Relaxed structures from a DFT study of the asymmetric 46.4° grain boundary (12 -11 5)/(16 -3 -5) (Σ29) in fcc Ir

They can include metastable forms and reference structures, such as a clean host or a free molecule. Learned potentials proposed many of the starting structures, and made any amorphous part.

A form of the boundary (Ir275), relaxed in r2SCAN:
275
Lattice="11.2099 0 0.0101 2.6376 11.2293 -0.001 1.5838 -0.1055 31.7683" pbc="T T T"
Ir 9.236 7.056 0.117
Ir 11.541 8.491 0.251
Ir 2.629 9.923 0.345
Ir 2.307 0.102 0.44
Ir 4.613 1.548 0.547
Ir 6.917 2.986 0.695
Ir 9.239 4.435 0.785
Ir 11.54 5.858 0.926
Ir 2.624 7.286 0.985
Ir 4.945 8.694 1.126
Ir 7.263 10.139 1.215
Ir 6.927 0.338 1.368
Ir 9.231 1.804 1.458
Ir 11.539 3.227 1.6
Ir 2.626 4.646 1.658
Ir 4.927 6.067 1.81
Ir 7.256 7.523 1.896
Ir 9.561 8.95 2.047
Ir 11.859 10.397 2.172
Ir 0.328 0.591 2.255
Ir 2.627 2.008 2.325
Ir 4.943 3.437 2.482
Ir 7.245 4.896 2.578
Ir 9.561 6.334 2.719
Ir 11.849 7.762 2.87
Ir 2.953 9.168 2.925
Ir 5.29 10.586 2.994
Ir 4.964 0.796 3.157
Ir 7.249 2.234 3.256
Ir 9.578 3.695 3.378
Ir 11.88 5.127 3.555
Ir 2.939 6.524 3.595
Ir 5.267 7.953 3.691
Ir 7.587 9.427 3.874
Ir 9.561 1.083 4.042
Ir 9.882 10.834 3.997
Ir 11.896 2.51 4.213
Ir 2.977 3.883 4.226
Ir 5.241 5.313 4.43
Ir 7.576 6.803 4.493
Ir 9.886 8.243 4.691
Ir 3.024 1.224 4.834
Ir 12.194 9.662 4.793
Ir 3.328 11.059 4.802
Ir 5.29 2.7 5.042
Ir 7.59 4.126 5.111
Ir 9.858 5.61 5.267
Ir 3.275 8.381 5.441
Ir 12.163 7.052 5.492
Ir 5.642 9.79 5.591
Ir 5.284 0.13 5.897
Ir 7.592 1.508 5.871
Ir 9.833 3.006 5.977
Ir 3.199 5.726 6.115
Ir 5.601 7.126 6.343
Ir 9.988 0.428 6.477
Ir 7.937 8.708 6.477
Ir 11.822 4.708 6.623
Ir 2.47 2.981 6.666
Ir 10.274 10.082 6.817
Ir 7.852 6.032 6.908
Ir 2.066 0.392 7.091
Ir 4.8 3.958 7.286
Ir 12.82 9.182 7.37
Ir 7.376 3.451 7.593
Ir 11.493 2.163 7.721
Ir 4.267 8.826 7.752
Ir 4.088 1.51 8.124
Ir 9.583 7.444 8.055
Ir 12.146 6.745 8.218
Ir 6.621 0.885 8.315
Ir 3.638 6.273 8.561
Ir 9.151 0.228 8.789
Ir 6.217 5.623 8.771
Ir 3.123 10.899 8.912
Ir 8.915 4.98 9.017
Ir 5.927 10.305 9.048
Ir 8.509 9.626 9.136
Ir 11.493 4.324 9.189
Ir 2.968 3.702 9.309
Ir 11.175 8.99 9.506
Ir 5.655 3.096 9.617
Ir 2.589 8.4 9.733
Ir 8.243 2.468 9.877
Ir 5.29 7.811 9.95
Ir 10.805 1.876 10.143
Ir 7.9 7.188 10.18
Ir 2.296 1.242 10.262
Ir 10.546 6.549 10.409
Ir 4.961 0.618 10.487
Ir 1.975 5.9 10.593
Ir 7.517 -0.03 10.77
Ir 4.593 5.298 10.868
Ir 7.24 4.691 11.117
Ir 12.81 10.604 11.054
Ir 4.253 9.991 11.2
Ir 9.87 4.053 11.349
Ir 6.928 9.369 11.368
Ir 12.533 3.428 11.489
Ir 9.532 8.753 11.65
Ir 3.937 2.827 11.74
Ir 12.17 8.138 11.881
Ir 6.577 2.203 12.006
Ir 3.607 7.499 12.102
Ir 9.196 1.579 12.252
Ir 6.25 6.899 12.316
Ir 11.857 0.977 12.442
Ir 3.28 0.352 12.643
Ir 8.89 6.281 12.553
Ir 11.533 5.652 12.77
Ir 8.541 10.956 12.903
Ir 2.946 5.026 13.005
Ir 11.176 10.338 13.146
Ir 5.595 4.424 13.223
Ir 13.843 9.717 13.345
Ir 8.222 3.791 13.473
Ir 5.264 9.103 13.548
Ir 10.87 3.173 13.689
Ir 7.887 8.483 13.799
Ir 2.289 2.559 13.903
Ir 10.527 7.86 14.018
Ir 4.93 1.949 14.11
Ir 13.183 7.245 14.225
Ir 7.565 1.31 14.388
Ir 4.598 6.62 14.476
Ir 10.208 0.692 14.601
Ir 7.235 6.003 14.705
Ir 1.627 0.078 14.802
Ir 9.869 5.381 14.915
Ir 6.893 10.698 15.021
Ir 12.516 4.765 15.143
Ir 9.549 10.066 15.271
Ir 3.936 4.145 15.383
Ir 12.184 9.445 15.491
Ir 6.573 3.524 15.608
Ir 3.609 8.826 15.719
Ir 9.219 2.902 15.834
Ir 6.241 8.212 15.933
Ir 11.851 2.288 16.048
Ir 8.887 7.59 16.159
Ir 3.276 1.67 16.276
Ir 11.523 6.969 16.383
Ir 5.911 1.048 16.496
Ir 2.944 6.35 16.624
Ir 8.567 0.416 16.746
Ir 5.591 5.733 16.851
Ir 13.833 11.036 16.965
Ir 8.225 5.112 17.062
Ir 5.252 10.422 17.166
Ir 10.861 4.495 17.29
Ir 7.894 9.805 17.379
Ir 2.277 3.869 17.541
Ir 4.933 3.254 17.749
Ir 10.53 9.165 17.657
Ir 13.171 8.556 17.864
Ir 7.573 2.631 17.968
Ir 4.59 7.941 18.078
Ir 10.196 2.012 18.219
Ir 7.238 7.323 18.294
Ir 1.617 1.397 18.422
Ir 9.865 6.691 18.544
Ir 4.284 0.776 18.62
Ir 12.514 6.088 18.762
Ir 6.919 0.159 18.864
Ir 3.927 5.462 18.996
Ir 12.18 10.762 19.124
Ir 6.57 4.833 19.214
Ir 3.603 10.138 19.325
Ir 9.21 4.215 19.451
Ir 6.264 9.535 19.515
Ir 11.853 3.615 19.665
Ir 8.883 8.912 19.761
Ir 3.29 2.977 19.886
Ir 11.523 8.288 20.027
Ir 5.928 2.361 20.117
Ir 2.927 7.686 20.278
Ir 8.532 1.745 20.399
Ir 5.589 7.061 20.418
Ir 11.206 1.123 20.567
Ir 2.65 0.51 20.712
Ir 8.22 6.424 20.65
Ir 10.867 5.816 20.899
Ir 7.943 11.144 20.997
Ir 13.485 5.215 21.174
Ir 10.499 10.496 21.279
Ir 4.914 4.565 21.358
Ir 13.164 9.872 21.505
Ir 7.559 3.926 21.587
Ir 4.655 9.238 21.624
Ir 10.17 3.303 21.817
Ir 7.216 8.647 21.89
Ir 12.871 2.714 22.033
Ir 9.805 8.018 22.15
Ir 4.285 2.125 22.261
Ir 12.492 7.412 22.458
Ir 6.951 1.488 22.631
Ir 3.967 6.79 22.578
Ir 9.533 0.809 22.719
Ir 6.545 6.134 22.75
Ir 12.337 0.215 22.854
Ir 9.243 5.492 22.996
Ir 6.309 10.886 22.978
Ir 11.822 4.841 23.206
Ir 3.314 4.369 23.549
Ir 8.838 10.229 23.452
Ir 11.372 9.604 23.643
Ir 5.877 3.671 23.711
Ir 11.193 2.288 24.015
Ir 3.967 8.951 24.046
Ir 8.084 7.663 24.174
Ir 2.64 1.932 24.397
Ir 10.66 7.156 24.481
Ir 13.394 10.723 24.676
Ir 5.186 1.032 24.95
Ir 7.608 5.082 24.859
Ir 3.638 6.406 25.144
Ir 12.99 8.134 25.101
Ir 7.523 2.406 25.29
Ir 5.472 10.686 25.289
Ir 9.859 3.988 25.424
Ir 12.261 5.388 25.652
Ir 5.627 8.108 25.79
Ir 7.868 9.606 25.896
Ir 10.176 10.984 25.87
Ir 9.818 1.325 26.175
Ir 12.185 2.733 26.326
Ir 3.297 4.063 26.275
Ir 5.602 5.504 26.499
Ir 7.87 6.988 26.656
Ir 10.169 8.414 26.725
Ir 12.435 9.89 26.933
Ir 12.132 0.056 26.965
Ir 3.266 1.453 26.974
Ir 5.574 2.871 27.075
Ir 7.884 4.311 27.274
Ir 10.219 5.801 27.337
Ir 12.483 7.232 27.541
Ir 3.564 8.604 27.554
Ir 5.898 10.032 27.725
Ir 5.578 0.28 27.77
Ir 7.873 1.687 27.893
Ir 10.193 3.162 28.076
Ir 12.521 4.59 28.172
Ir 3.58 5.987 28.212
Ir 5.882 7.419 28.389
Ir 8.211 8.88 28.511
Ir 10.496 10.318 28.609
Ir 10.17 0.528 28.773
Ir 12.507 1.946 28.841
Ir 3.611 3.352 28.897
Ir 5.899 4.781 29.048
Ir 8.215 6.219 29.189
Ir 10.517 7.677 29.285
Ir 12.833 9.106 29.442
Ir 15.132 10.523 29.512
Ir 3.601 0.717 29.595
Ir 5.898 2.165 29.72
Ir 8.204 3.591 29.871
Ir 10.533 5.047 29.956
Ir 12.834 6.469 30.108
Ir 3.921 7.887 30.167
Ir 6.229 9.31 30.309
Ir 8.533 10.776 30.399
Ir 8.197 0.975 30.552
Ir 10.515 2.42 30.64
Ir 12.836 3.828 30.782
Ir 3.92 5.256 30.841
Ir 6.221 6.68 30.982
Ir 8.542 8.129 31.071
Ir 10.847 9.566 31.22
Ir 13.153 11.013 31.326
Ir 12.831 1.191 31.422
Ir 3.918 2.623 31.515
Ir 6.224 4.059 31.649
Ir 8.508 5.509 31.768
